Relaxed point defects in AlLiMg4CuAgIn2S10 (P1)

Each is one defect in a periodic cell, named by the atoms that it adds and removes. Nearby atoms may have rearranged, and its site needn't be the most stable one. Unless it was free, the lattice is the bulk crystal's, which may come from another functional.

One interstitial Cu atom (Ag3Al3Cu4In6Li3Mg12S30, charge +1), relaxed in r2SCAN:
61
Lattice="2.1415 -10.2971 -0.0336 -9.2095 -5.1063 0.0329 -2.5548 -5.0441 -12.5534" pbc="T T T"
Al -7.206 -15.325 -12.459
Al -11.718 -10.157 -12.451
Al -4.858 -10.197 -12.484
S -6.184 -17.253 -11.888
S -10.703 -12.091 -11.87
S -3.822 -12.107 -11.856
Mg -3.825 -16.808 -11.316
Mg -8.345 -11.703 -11.285
Mg -1.435 -11.695 -11.338
S -7.1 -13.796 -10.754
S -0.258 -13.823 -10.813
S -4.736 -8.64 -10.798
Cu -7.278 -18.353 -10.122
Cu -4.888 -13.268 -10.118
Cu -2.537 -8.098 -10.121
S -3.861 -15.238 -9.461
S -8.421 -10.078 -9.478
S -1.477 -10.089 -9.519
In -6.063 -9.709 -8.955
In -8.32 -14.887 -8.795
In -3.618 -4.61 -8.815
S -7.223 -16.988 -8.271
S -2.533 -6.718 -8.29
S -4.881 -11.77 -8.247
Mg -2.54 -11.27 -7.679
Mg -4.989 -16.363 -7.587
Mg -9.509 -11.201 -7.568
S -1.433 -13.293 -6.987
S -8.32 -13.242 -6.957
S -5.941 -8.181 -6.959
Cu -4.852 -10.267 -6.385
Li -8.342 -17.92 -6.34
Li -6.023 -12.853 -6.335
Li -3.615 -7.609 -6.347
S -4.874 -14.86 -5.667
S -2.59 -9.766 -5.676
S -9.397 -9.693 -5.641
Mg -0.217 -9.232 -5.112
Mg -4.696 -4.082 -5.063
Mg -7.138 -9.168 -5.007
S 0.859 -11.29 -4.513
S -5.913 -11.217 -4.499
S -3.629 -6.147 -4.47
In -6.082 -15.915 -3.795
In -1.364 -5.659 -3.799
In -3.631 -10.831 -3.651
S -0.226 -7.757 -3.165
S -2.541 -12.94 -3.113
S -7.075 -7.699 -3.096
Ag -7.082 -12.275 -2.423
Ag -4.698 -7.105 -2.415
Ag -2.302 -1.993 -2.41
S -5.929 -14.477 -1.704
S -3.554 -9.317 -1.661
S -1.214 -4.237 -1.702
Mg -1.22 -8.665 -1.156
Mg -8.111 -8.66 -1.144
Mg -5.746 -3.557 -1.113
S 0.033 -10.656 -0.496
S -6.796 -10.629 -0.496
S -4.46 -5.522 -0.432

One interstitial Mg atom (Ag3Al3Cu3In6Li3Mg13S30, charge +2), loosely relaxed in r2SCAN:
61
Lattice="2.1415 -10.2971 -0.0336 -9.2095 -5.1063 0.0329 -2.5548 -5.0441 -12.5534" pbc="T T T"
Al -11.721 -10.151 -12.457
Al -4.853 -10.195 -12.502
Al -7.197 -15.315 -12.447
S -6.187 -17.246 -11.887
S -10.717 -12.086 -11.874
S -3.813 -12.093 -11.846
Mg -1.419 -11.693 -11.369
Mg -3.832 -16.783 -11.337
Mg -8.363 -11.724 -11.306
S -0.258 -13.818 -10.818
S -4.731 -8.619 -10.825
S -7.081 -13.782 -10.746
Cu -7.288 -18.343 -10.132
Cu -4.871 -13.262 -10.116
Cu -2.544 -8.099 -10.142
S -1.452 -10.074 -9.559
S -3.863 -15.237 -9.458
S -8.464 -10.087 -9.504
In -6.121 -9.685 -9.081
In -8.301 -14.888 -8.812
In -3.612 -4.623 -8.839
S -7.224 -16.995 -8.272
S -4.859 -11.717 -8.259
S -2.536 -6.731 -8.31
Mg -2.42 -11.33 -7.763
Mg -5.005 -16.344 -7.593
Mg -9.522 -11.208 -7.578
S -1.416 -13.336 -6.985
S -8.331 -13.245 -6.97
S -5.983 -8.226 -6.967
Li -8.341 -17.921 -6.345
Li -6.073 -12.947 -6.318
Mg -4.831 -10.25 -6.349
Li -3.566 -7.518 -6.349
S -4.871 -14.877 -5.657
S -2.564 -9.819 -5.675
S -9.442 -9.709 -5.648
Mg -0.173 -9.229 -5.102
Mg -4.697 -4.095 -5.059
Mg -7.252 -9.14 -4.934
S 0.863 -11.299 -4.519
S -5.913 -11.191 -4.444
S -3.652 -6.164 -4.447
In -6.091 -15.907 -3.774
In -1.389 -5.667 -3.79
In -3.585 -10.854 -3.555
S -0.226 -7.756 -3.172
S -2.527 -12.966 -3.099
S -7.074 -7.679 -3.065
Ag -7.116 -12.291 -2.36
Ag -4.703 -7.103 -2.382
Ag -2.289 -1.986 -2.408
S -5.926 -14.465 -1.703
S -1.217 -4.237 -1.716
S -3.538 -9.298 -1.645
Mg -8.127 -8.657 -1.133
Mg -1.199 -8.647 -1.145
Mg -5.746 -3.567 -1.092
S -6.78 -10.607 -0.504
S 0.035 -10.646 -0.509
S -4.457 -5.525 -0.417

One interstitial Mg atom (Ag3Al3Cu3In6Li3Mg13S30, charge +1, atomic moments summing to 0.6 μB), loosely relaxed in r2SCAN:
61
Lattice="2.1415 -10.2971 -0.0336 -9.2095 -5.1063 0.0329 -2.5548 -5.0441 -12.5534" pbc="T T T"
Al -11.72 -10.162 -12.475
Al -4.854 -10.2 -12.479
Al -7.205 -15.29 -12.358
S -6.197 -17.252 -11.856
S -10.7 -12.089 -11.898
S -3.797 -12.082 -11.802
Mg -1.389 -11.699 -11.425
Mg -3.838 -16.796 -11.344
Mg -8.356 -11.733 -11.272
S -0.256 -13.823 -10.839
S -4.734 -8.62 -10.806
S -7.106 -13.778 -10.638
Cu -2.535 -8.101 -10.168
Cu -7.294 -18.347 -10.106
Cu -4.881 -13.268 -10.093
S -1.414 -10.07 -9.652
S -3.871 -15.255 -9.463
S -8.464 -10.088 -9.476
In -6.116 -9.698 -9.049
In -3.618 -4.612 -8.858
In -8.329 -14.875 -8.734
S -2.519 -6.704 -8.362
S -7.254 -17.002 -8.241
S -4.88 -11.727 -8.249
Mg -2.43 -11.319 -7.889
Mg -5.014 -16.375 -7.596
Mg -9.526 -11.206 -7.548
S -1.459 -13.328 -7.015
S -5.988 -8.24 -6.962
S -8.32 -13.223 -6.914
Li 0.818 -12.804 -6.35
Li -3.553 -7.522 -6.431
Li -6.063 -12.911 -6.276
Mg -4.746 -10.251 -6.307
S -2.459 -9.701 -6.061
S -4.882 -14.893 -5.679
S -9.483 -9.696 -5.626
Mg -0.245 -9.229 -5.092
Mg -4.703 -4.126 -5.062
Mg -7.249 -9.219 -4.942
S 0.836 -11.284 -4.495
S -5.886 -11.202 -4.472
S -3.662 -6.216 -4.478
In -6.1 -15.916 -3.792
In -1.419 -5.695 -3.77
In -3.367 -10.719 -3.542
S -2.552 -13.07 -3.096
S -0.235 -7.764 -3.136
S -7.086 -7.695 -3.1
Ag -7.07 -12.271 -2.44
Ag -4.718 -7.102 -2.377
Ag -2.37 -2.017 -2.417
S -5.933 -14.472 -1.714
S -1.216 -4.252 -1.699
S -3.563 -9.177 -1.417
Mg -8.11 -8.67 -1.153
Mg -1.222 -8.646 -1.097
Mg -5.75 -3.567 -1.083
S 0.034 -10.661 -0.513
S -6.758 -10.611 -0.532
S -4.461 -5.524 -0.38

One interstitial Al atom (Ag3Al4Cu3In6Li3Mg12S30, charge +3), loosely relaxed in r2SCAN:
61
Lattice="2.1415 -10.2971 -0.0336 -9.2095 -5.1063 0.0329 -2.5548 -5.0441 -12.5534" pbc="T T T"
Al -7.207 -15.333 -12.458
Al -11.717 -10.154 -12.455
Al -4.855 -10.197 -12.505
S -6.181 -17.25 -11.896
S -10.721 -12.088 -11.865
S -3.8 -12.09 -11.835
Mg -3.821 -16.796 -11.354
Mg -1.401 -11.686 -11.364
Mg -8.373 -11.726 -11.305
S -7.101 -13.801 -10.76
S -0.244 -13.809 -10.827
S -4.706 -8.622 -10.823
Cu -4.864 -13.533 -10.45
Cu -7.274 -18.348 -10.144
Cu -2.528 -8.098 -10.133
S -1.436 -10.068 -9.554
S -3.835 -15.268 -9.455
S -8.457 -10.088 -9.499
In -6.132 -9.67 -9.126
In -8.283 -14.917 -8.807
In -3.578 -4.605 -8.847
S -7.194 -17.021 -8.268
S -2.532 -6.726 -8.312
S -4.843 -11.584 -8.081
Mg -2.383 -11.311 -7.754
Mg -5.007 -16.305 -7.588
Mg -9.519 -11.215 -7.578
S -1.413 -13.325 -6.986
S -8.322 -13.25 -6.981
S -5.914 -8.3 -6.929
Li -8.34 -17.923 -6.349
Li -6.073 -12.948 -6.313
Al -4.819 -10.201 -6.31
Li -3.557 -7.455 -6.349
S -2.669 -9.8 -5.673
S -9.451 -9.709 -5.657
S -4.878 -14.876 -5.647
Mg -0.139 -9.206 -5.108
Mg -4.701 -4.089 -5.071
Mg -7.292 -9.122 -4.914
S 0.827 -11.299 -4.531
S -5.852 -11.125 -4.54
S -3.664 -6.15 -4.438
In -6.125 -15.91 -3.778
In -1.407 -5.635 -3.788
In -3.565 -10.858 -3.482
S -0.256 -7.744 -3.192
S -2.523 -12.974 -3.098
S -7.085 -7.667 -3.062
Ag -4.722 -7.08 -2.382
Ag -2.289 -1.98 -2.396
Ag -7.248 -12.391 -2.179
S -5.92 -14.477 -1.709
S -1.22 -4.231 -1.711
S -3.553 -9.273 -1.635
Mg -8.137 -8.644 -1.13
Mg -1.2 -8.644 -1.149
Mg -5.742 -3.582 -1.088
S -6.788 -10.604 -0.531
S 0.038 -10.635 -0.513
S -4.455 -5.532 -0.402

One interstitial Al atom (Ag3Al4Cu3In6Li3Mg12S30, charge +2, atomic moments summing to 0.6 μB), loosely relaxed in r2SCAN:
61
Lattice="2.1415 -10.2971 -0.0336 -9.2095 -5.1063 0.0329 -2.5548 -5.0441 -12.5534" pbc="T T T"
Al -11.739 -10.158 -12.49
Al -4.87 -10.201 -12.472
Al -7.215 -15.305 -12.401
S -6.2 -17.251 -11.872
S -10.722 -12.08 -11.894
S -3.796 -12.08 -11.781
Mg -3.837 -16.813 -11.359
Mg -1.373 -11.692 -11.439
Mg -8.38 -11.739 -11.272
S -0.25 -13.814 -10.86
S -4.726 -8.63 -10.787
S -7.127 -13.799 -10.663
Cu -4.88 -13.525 -10.403
Cu -2.524 -8.098 -10.158
Cu -7.289 -18.351 -10.126
S -1.401 -10.07 -9.656
S -3.851 -15.295 -9.452
S -8.481 -10.095 -9.468
In -6.148 -9.687 -9.086
In -3.589 -4.588 -8.874
In -8.312 -14.907 -8.721
S -2.509 -6.688 -8.366
S -7.233 -17.035 -8.24
S -4.917 -11.627 -8.064
Mg -2.443 -11.332 -7.926
Mg -5.031 -16.345 -7.584
Mg -9.518 -11.219 -7.528
S -1.463 -13.315 -7.019
S -8.343 -13.256 -6.887
S -5.943 -8.319 -6.921
Li -3.575 -7.444 -6.452
Li 0.824 -12.831 -6.352
Al -4.736 -10.201 -6.303
Li -6.1 -12.895 -6.162
S -2.586 -9.665 -6.115
S -4.909 -14.893 -5.667
S -9.437 -9.708 -5.609
Mg -0.283 -9.241 -5.061
Mg -4.721 -4.122 -5.079
Mg -7.229 -9.216 -4.874
S 0.786 -11.307 -4.505
S -5.628 -11.057 -4.459
S -3.666 -6.203 -4.482
In -6.151 -15.931 -3.797
In -1.43 -5.663 -3.769
In -3.053 -10.701 -3.467
S -0.23 -7.735 -3.15
S -2.579 -13.104 -3.092
S -7.094 -7.671 -3.074
Ag -7.098 -12.286 -2.421
Ag -4.727 -7.063 -2.378
Ag -2.392 -2.034 -2.401
S -5.957 -14.472 -1.735
S -1.226 -4.254 -1.684
S -3.573 -9.171 -1.461
Mg -8.13 -8.658 -1.141
Mg -1.222 -8.629 -1.108
Mg -5.783 -3.584 -1.075
S -6.767 -10.611 -0.575
S 0.015 -10.654 -0.524
S -4.474 -5.527 -0.361

One interstitial In atom (Ag3Al3Cu3In7Li3Mg12S30, charge +3), loosely relaxed in r2SCAN:
61
Lattice="2.1415 -10.2971 -0.0336 -9.2095 -5.1063 0.0329 -2.5548 -5.0441 -12.5534" pbc="T T T"
Al -4.842 -10.184 -12.517
Al -11.721 -10.149 -12.455
Al -7.197 -15.315 -12.433
S -6.185 -17.242 -11.883
S -10.73 -12.088 -11.877
S -3.797 -12.077 -11.843
Mg -3.829 -16.772 -11.358
Mg -1.4 -11.684 -11.371
Mg -8.385 -11.735 -11.317
S -0.261 -13.813 -10.819
S -4.715 -8.597 -10.85
S -7.083 -13.773 -10.744
Cu -4.857 -13.343 -10.244
Cu -2.546 -8.088 -10.151
Cu -7.298 -18.332 -10.139
S -1.448 -10.054 -9.568
S -3.853 -15.238 -9.465
S -8.51 -10.089 -9.522
In -6.177 -9.655 -9.208
In -8.3 -14.89 -8.822
In -3.598 -4.625 -8.847
S -7.226 -16.996 -8.271
S -4.845 -11.706 -8.345
S -2.544 -6.741 -8.314
Mg -2.357 -11.356 -7.8
Mg -5.035 -16.278 -7.608
Mg -9.54 -11.204 -7.582
S -1.413 -13.354 -6.981
S -8.328 -13.231 -6.986
S -6.026 -8.253 -7.003
In -4.846 -10.292 -6.358
Li -8.343 -17.916 -6.348
Li -6.102 -13.013 -6.306
Li -3.553 -7.48 -6.349
S -9.462 -9.711 -5.655
S -4.863 -14.878 -5.643
S -2.554 -9.862 -5.632
Mg -0.096 -9.205 -5.092
Mg -4.688 -4.11 -5.055
Mg -7.314 -9.111 -4.901
S 0.868 -11.299 -4.524
S -5.912 -11.176 -4.36
S -3.666 -6.181 -4.437
In -6.09 -15.912 -3.757
In -1.41 -5.66 -3.792
In -3.522 -10.877 -3.438
S -0.231 -7.745 -3.179
S -2.507 -13.006 -3.076
S -7.053 -7.667 -3.051
Ag -2.28 -1.974 -2.405
Ag -4.691 -7.077 -2.348
Ag -7.184 -12.347 -2.242
S -5.915 -14.468 -1.697
S -1.216 -4.229 -1.732
S -3.533 -9.268 -1.609
Mg -8.134 -8.651 -1.136
Mg -1.184 -8.635 -1.141
Mg -5.742 -3.582 -1.066
S -6.774 -10.596 -0.515
S 0.039 -10.633 -0.52
S -4.447 -5.525 -0.387

One interstitial In atom (Ag3Al3Cu3In7Li3Mg12S30, charge +1), loosely relaxed in r2SCAN:
61
Lattice="2.1415 -10.2971 -0.0336 -9.2095 -5.1063 0.0329 -2.5548 -5.0441 -12.5534" pbc="T T T"
Al -4.879 -10.195 -12.466
Al -7.179 -15.295 -12.409
Al -2.522 -5.07 -12.402
S -6.203 -17.249 -11.864
S -3.843 -12.112 -11.863
S -10.722 -12.105 -11.798
Mg -3.828 -16.844 -11.333
Mg -8.354 -11.692 -11.268
Mg -1.51 -11.711 -11.234
S -0.292 -13.821 -10.752
S -4.786 -8.671 -10.761
S -7.101 -13.782 -10.687
Cu -7.29 -18.374 -10.098
Cu -4.894 -13.196 -10.085
Cu -2.616 -8.087 -10.074
S -3.887 -15.231 -9.51
S -8.408 -10.084 -9.452
S -1.637 -10.1 -9.43
In -8.48 -14.976 -8.894
In -6.041 -9.783 -8.846
In -3.662 -4.608 -8.764
S -7.241 -16.972 -8.277
S -4.871 -11.818 -8.243
S -2.568 -6.709 -8.241
Mg -7.057 -6.266 -7.696
Mg -9.525 -11.211 -7.582
Li -5.934 -13.726 -7.544
Mg -2.654 -11.237 -7.513
S -8.338 -13.308 -7.019
S -1.429 -13.259 -6.977
S -5.897 -8.212 -6.97
Li -10.465 -7.711 -6.348
Li -3.638 -7.637 -6.303
S -4.719 -15.052 -5.832
S -9.344 -9.753 -5.633
S -2.541 -9.7 -5.619
Mg -0.223 -9.354 -5.074
Mg -4.635 -4.092 -5.073
Mg -7.115 -9.028 -5.048
In -6.667 -13.095 -4.709
S 0.808 -11.449 -4.534
S -3.605 -6.155 -4.43
S -5.974 -10.843 -3.974
In -6.162 -15.86 -3.827
In -1.347 -5.662 -3.77
In -3.571 -10.729 -3.663
S -2.645 -12.927 -3.139
S -0.191 -7.761 -3.139
S -7.116 -7.593 -3.082
Ag -4.72 -7.13 -2.397
Ag -2.387 -2.041 -2.401
Ag -7.144 -12.239 -1.955
S -1.213 -4.24 -1.678
S -5.939 -14.487 -1.585
S -3.515 -9.293 -1.594
Mg -1.189 -8.68 -1.125
Mg -8.126 -8.602 -1.136
Mg -5.759 -3.548 -1.086
S 0.039 -10.69 -0.497
S -4.477 -5.521 -0.428
S -6.828 -10.496 -0.247

One interstitial In atom (Ag3Al3Cu3In7Li3Mg12S30, charge +2, atomic moments summing to 0.7 μB), loosely relaxed in r2SCAN:
61
Lattice="2.1415 -10.2971 -0.0336 -9.2095 -5.1063 0.0329 -2.5548 -5.0441 -12.5534" pbc="T T T"
Al -4.878 -10.175 -12.455
Al -7.19 -15.327 -12.414
Al -2.522 -5.081 -12.398
S -3.837 -12.101 -11.883
S -6.201 -17.261 -11.834
S -10.699 -12.11 -11.815
Mg -3.843 -16.807 -11.28
Mg -8.341 -11.685 -11.247
Mg -1.504 -11.73 -11.24
S -4.776 -8.638 -10.758
S -7.108 -13.798 -10.693
S -0.282 -13.834 -10.747
Cu -7.296 -18.369 -10.073
Cu -4.887 -13.172 -10.125
Cu -2.603 -8.07 -10.094
S -3.918 -15.203 -9.422
S -8.394 -10.065 -9.44
S -1.627 -10.088 -9.448
In -8.478 -15.003 -8.916
In -6.03 -9.722 -8.842
In -3.655 -4.61 -8.75
S -4.892 -11.787 -8.269
S -7.263 -16.979 -8.235
S -2.55 -6.711 -8.247
Li -5.927 -13.744 -7.736
Mg -9.53 -11.153 -7.575
Mg -7.109 -6.234 -7.614
Mg -2.668 -11.243 -7.547
S -8.323 -13.285 -6.999
S -1.46 -13.258 -6.958
S -5.901 -8.158 -6.94
Li -3.626 -7.627 -6.312
Li -1.296 -2.564 -6.323
S -4.876 -14.921 -5.669
S -9.37 -9.715 -5.618
S -2.578 -9.715 -5.644
Mg -0.301 -9.312 -5.084
Mg -7.117 -9.086 -5.074
Mg -4.656 -4.058 -5.037
In -6.667 -13.107 -4.937
S 0.855 -11.336 -4.492
S -3.637 -6.139 -4.452
S -5.942 -10.963 -4.108
In -1.382 -5.635 -3.768
In -3.535 -10.752 -3.656
In -8.251 -5.741 -3.623
S -0.212 -7.749 -3.171
S -2.595 -12.923 -3.102
S -7.035 -7.745 -3.047
Ag -4.653 -7.111 -2.38
Ag -2.342 -2.005 -2.38
Ag -7.118 -12.304 -2.134
S -1.218 -4.227 -1.678
S -5.923 -14.511 -1.622
S -3.525 -9.315 -1.602
Mg -8.115 -8.682 -1.089
Mg -1.194 -8.677 -1.138
Mg -5.734 -3.547 -1.062
S 0.032 -10.672 -0.46
S -4.471 -5.523 -0.412
S -6.817 -10.608 -0.314

S in place of one Li atom (Ag3Al3Cu3In6Li2Mg12S31, charge +1), loosely relaxed in r2SCAN:
60
Lattice="2.1415 -10.2971 -0.0336 -9.2095 -5.1063 0.0329 -2.5548 -5.0441 -12.5534" pbc="T T T"
Al -7.26 -15.334 -12.469
Al -4.884 -10.222 -12.475
Al -11.717 -10.181 -12.429
S -3.868 -12.158 -11.908
S -10.702 -12.106 -11.85
S -6.224 -17.248 -11.827
Mg -3.817 -16.851 -11.322
Mg -1.512 -11.73 -11.319
Mg -8.351 -11.638 -11.273
S -7.154 -13.78 -10.785
S -0.297 -13.835 -10.798
S -4.79 -8.682 -10.788
Cu -7.309 -18.343 -10.074
Cu -4.941 -13.249 -10.129
Cu -2.612 -8.095 -10.125
S -3.899 -15.241 -9.526
S -1.618 -10.113 -9.507
S -8.418 -10.043 -9.43
In -8.519 -14.719 -8.885
In -6.023 -9.733 -8.812
In -3.689 -4.601 -8.78
S -7.206 -16.797 -8.35
S -4.962 -11.852 -8.31
S -2.584 -6.713 -8.291
Mg -4.909 -16.324 -7.563
Mg -2.719 -11.284 -7.614
Mg -9.573 -11.184 -7.574
S -1.5 -13.27 -7.023
S -8.327 -13.219 -6.98
S -5.961 -8.116 -6.961
Li -3.651 -7.676 -6.351
Li -6 -12.765 -6.343
S -9.677 -7.264 -6.195
S -4.819 -14.796 -5.665
S -2.554 -9.754 -5.697
S -9.31 -9.908 -5.512
Mg -0.284 -9.196 -5.191
Mg -7.028 -9.213 -5.051
Mg -4.611 -4.064 -5.07
S -8.164 -16.365 -4.575
S -5.955 -11.281 -4.461
S -3.635 -6.183 -4.455
In -3.69 -10.824 -3.792
In -1.37 -5.815 -3.721
In -7.964 -5.568 -3.695
S -2.52 -12.895 -3.127
S -0.188 -7.909 -3.134
S -7.072 -7.75 -3.089
Ag -2.277 -2.051 -2.479
Ag -7.056 -12.247 -2.437
Ag -4.681 -7.169 -2.393
S -5.91 -14.459 -1.657
S -3.585 -9.401 -1.682
S -1.217 -4.285 -1.704
Mg -1.268 -8.76 -1.155
Mg -8.12 -8.685 -1.124
Mg -5.721 -3.506 -1.111
S 0.056 -10.737 -0.557
S -4.485 -5.512 -0.461
S -6.85 -10.664 -0.449

S in place of one Li atom (Ag3Al3Cu3In6Li2Mg12S31, charge -1), loosely relaxed in r2SCAN:
60
Lattice="2.1415 -10.2971 -0.0336 -9.2095 -5.1063 0.0329 -2.5548 -5.0441 -12.5534" pbc="T T T"
Al -7.232 -15.334 -12.455
Al -2.55 -5.117 -12.472
Al -4.87 -10.234 -12.439
S -6.168 -17.298 -12.037
S -10.727 -12.146 -11.85
S -3.83 -12.15 -11.843
Mg -8.353 -11.716 -11.296
Mg -1.457 -11.717 -11.263
Mg -3.875 -16.864 -11.225
S -0.334 -13.896 -10.822
S -7.137 -13.782 -10.782
S -4.784 -8.695 -10.74
Cu -9.442 -8.35 -10.404
Cu -4.951 -13.265 -10.071
Cu -2.582 -8.134 -10.072
S -8.393 -10.147 -9.46
S -3.927 -15.257 -9.415
S -1.518 -10.12 -9.435
S -6.999 -16.91 -9.052
In -6.036 -9.748 -8.765
In -8.386 -14.856 -8.663
In -3.715 -4.619 -8.747
S -4.904 -11.834 -8.254
S -2.567 -6.715 -8.266
Mg -2.639 -11.286 -7.563
Mg -5.164 -16.344 -7.476
Mg -9.575 -11.109 -7.503
S -1.448 -13.298 -6.992
S -7.611 -16.725 -6.916
S -8.315 -13.119 -6.912
S -6.02 -8.1 -6.941
Li -5.977 -12.777 -6.293
Li -3.673 -7.683 -6.335
S -2.497 -9.726 -5.664
S -4.812 -14.806 -5.59
S -9.411 -9.659 -5.569
Mg -0.153 -9.262 -5.097
Mg -4.607 -4.091 -5.069
Mg -7.103 -9.222 -5.039
S -5.942 -11.248 -4.431
S -3.59 -6.181 -4.449
S 0.854 -11.273 -4.292
In -3.654 -10.808 -3.783
In -1.3 -5.725 -3.801
In -8.192 -5.638 -3.762
S -2.532 -12.91 -3.158
S -0.2 -7.815 -3.104
S -7.06 -7.738 -3.088
Ag -7.025 -12.301 -2.422
Ag -4.681 -7.16 -2.424
Ag -2.333 -2.086 -2.272
S -5.939 -14.535 -1.659
S -3.568 -9.372 -1.675
S -1.207 -4.303 -1.656
Mg -5.741 -3.604 -1.223
Mg -8.108 -8.7 -1.146
Mg -1.252 -8.716 -1.139
S -4.465 -5.542 -0.45
S -6.83 -10.674 -0.438
S -0.023 -10.709 -0.422

S in place of one Li atom (Ag3Al3Cu3In6Li2Mg12S31, charge -3), loosely relaxed in r2SCAN:
60
Lattice="2.1415 -10.2971 -0.0336 -9.2095 -5.1063 0.0329 -2.5548 -5.0441 -12.5534" pbc="T T T"
Al -2.545 -5.154 -12.453
Al -4.834 -10.225 -12.394
S -6.104 -17.422 -12.136
S -10.685 -12.163 -11.819
S -3.592 -11.995 -11.787
S -6.387 -13.721 -11.475
Mg -3.908 -16.864 -11.218
Mg -1.237 -11.646 -11.167
Mg -8.208 -12.111 -11.022
S -0.284 -13.936 -10.804
S -4.829 -8.674 -10.698
Cu -9.392 -8.386 -10.244
Cu -2.588 -8.164 -10.064
Cu -4.692 -13.215 -10.006
S -7.07 -16.657 -9.413
S -3.858 -15.281 -9.384
S -8.388 -10.215 -9.421
S -1.667 -10.157 -9.382
In -8.553 -14.061 -8.816
In -6.054 -9.769 -8.728
In -3.648 -4.647 -8.738
S -5.001 -11.902 -8.171
S -2.501 -6.725 -8.243
Mg -5.312 -16.31 -7.617
Mg -2.672 -11.386 -7.615
S -7.754 -16.257 -7.444
Mg -9.565 -11.012 -7.356
S -1.426 -13.345 -6.953
S -6.099 -8.056 -6.944
S -8.508 -12.912 -6.417
Li -3.678 -7.725 -6.374
Li -6.153 -12.874 -6.241
S -2.54 -9.813 -5.743
S -4.868 -14.891 -5.601
S -9.483 -9.435 -5.483
Mg -4.646 -4.23 -5.123
Mg -7.121 -9.216 -5.016
Mg -0.301 -9.253 -4.88
S -6.034 -11.302 -4.451
S -3.542 -6.252 -4.46
S 0.781 -11.3 -4.32
In -3.69 -10.996 -3.949
In -8.281 -5.689 -3.759
In -1.26 -5.713 -3.775
S -2.544 -13.067 -3.218
S -7.043 -7.737 -3.053
S -0.336 -7.809 -2.866
Ag -7.112 -12.33 -2.413
Ag -4.617 -7.175 -2.368
Ag -2.404 -2.055 -2.257
S -3.559 -9.53 -1.977
S -5.95 -14.561 -1.66
S -1.222 -4.251 -1.638
Mg -5.698 -3.773 -1.242
Mg -8.087 -8.719 -1.101
Mg -1.512 -8.689 -0.882
S -6.728 -10.658 -0.439
S -0.049 -10.672 -0.386
S -4.432 -5.633 -0.343
Al -4.508 -10.389 -0.084

S in place of one Li atom (Ag3Al3Cu3In6Li2Mg12S31, charge -2, atomic moments summing to 0.6 μB), loosely relaxed in r2SCAN:
60
Lattice="2.1415 -10.2971 -0.0336 -9.2095 -5.1063 0.0329 -2.5548 -5.0441 -12.5534" pbc="T T T"
Al -7.192 -15.342 -12.524
Al -2.547 -5.132 -12.477
Al -4.863 -10.222 -12.431
S -6.163 -17.325 -12.083
S -10.724 -12.158 -11.847
S -3.785 -12.111 -11.832
Mg -8.322 -11.77 -11.317
Mg -3.905 -16.877 -11.216
Mg -1.409 -11.686 -11.234
S -6.985 -13.752 -10.991
S -0.308 -13.901 -10.839
S -4.811 -8.695 -10.722
Cu -9.404 -8.429 -10.379
Cu -4.896 -13.251 -10.084
Cu -2.582 -8.159 -10.062
S -3.892 -15.251 -9.424
S -8.389 -10.235 -9.443
S -1.567 -10.136 -9.425
S -6.954 -16.919 -9.143
In -6.045 -9.791 -8.755
In -3.683 -4.613 -8.765
In -8.344 -14.636 -8.574
S -2.55 -6.707 -8.268
S -4.931 -11.879 -8.221
Mg -2.649 -11.299 -7.596
Mg -5.162 -16.368 -7.535
Mg -9.59 -11.064 -7.415
S -7.582 -16.748 -7.082
S -1.457 -13.306 -6.995
S -6.012 -8.122 -6.939
S -8.379 -12.937 -6.551
Li -3.663 -7.692 -6.349
Li -6.018 -12.795 -6.249
S -2.508 -9.74 -5.687
S -4.821 -14.842 -5.613
S -9.473 -9.536 -5.519
Mg -4.618 -4.124 -5.095
Mg -7.13 -9.229 -5.044
Mg -0.217 -9.231 -4.967
S -3.581 -6.197 -4.453
S -5.961 -11.246 -4.42
S 0.813 -11.273 -4.308
In -6.094 -15.964 -3.834
In -3.663 -10.823 -3.827
In -1.291 -5.712 -3.79
S -2.552 -12.936 -3.196
S -7.065 -7.743 -3.089
S -0.233 -7.782 -2.994
Ag -7.025 -12.32 -2.417
Ag -4.679 -7.176 -2.423
Ag -2.377 -2.053 -2.297
S -3.545 -9.399 -1.761
S -5.948 -14.565 -1.682
S -1.222 -4.267 -1.647
Mg -5.748 -3.625 -1.255
Mg -8.108 -8.712 -1.14
Mg -1.289 -8.721 -1.064
S -6.811 -10.675 -0.452
S -4.453 -5.535 -0.467
S -0.028 -10.719 -0.405
